Relaxed surfaces of Cs2NaLiHfO4 (P-1)

Miller indices refer to the conventional cell with roughly a = 6.2 Å, b = 6.5 Å, c = 9.9 Å, alpha = 68.3°, beta = 97.0°, gamma = 87.6°. A slab's termination, or an adsorbate's site, needn't be the most stable one. Unless it was free, the lattice is the bulk crystal's, which may come from another functional.

A (100) slab (8 Cs, 4 Hf, 4 Li, 4 Na and 16 O atoms), relaxed in r2SCAN:
36
Lattice="6.4339 0 0 -2.4595 9.0495 0 0 0 27.2513" pbc="T T F"
Cs 3.625 1.581 8.438
O -1.692 7.282 8.435
Li -2.258 8.908 8.657
O 3.591 4.194 9.033
Cs 0.483 4.157 9.18
Hf 3.765 6.042 9.597
O -0.163 1.109 9.883
Na -0.033 7.512 9.993
O 2.02 6.717 10.157
O 2.738 0.491 11.107
Na 2.325 8.707 11.134
O -1.484 6.046 11.169
Hf 0.937 1.1 11.531
Cs 4.181 3.292 12.028
O 0.995 2.9 12.203
Li 4.501 7.025 12.664
Cs 1.069 5.693 12.77
O 3.988 8.896 12.774
Cs 3.541 0.603 14.482
O 4.595 6.45 14.478
Li 4.083 8.321 14.587
O 3.614 3.397 15.048
Cs 0.428 3.005 15.224
Hf 3.672 5.197 15.72
O 6.094 0.25 16.082
O 1.871 5.805 16.144
Na -0.176 6.639 16.117
O 0.13 8.629 17.094
Na 2.182 7.834 17.259
O 4.772 5.187 17.368
Hf 0.844 0.254 17.654
Cs 4.126 2.139 18.071
O 1.018 2.102 18.218
Li 4.408 6.438 18.595
Cs 0.984 4.715 18.813
O 3.841 8.064 18.816
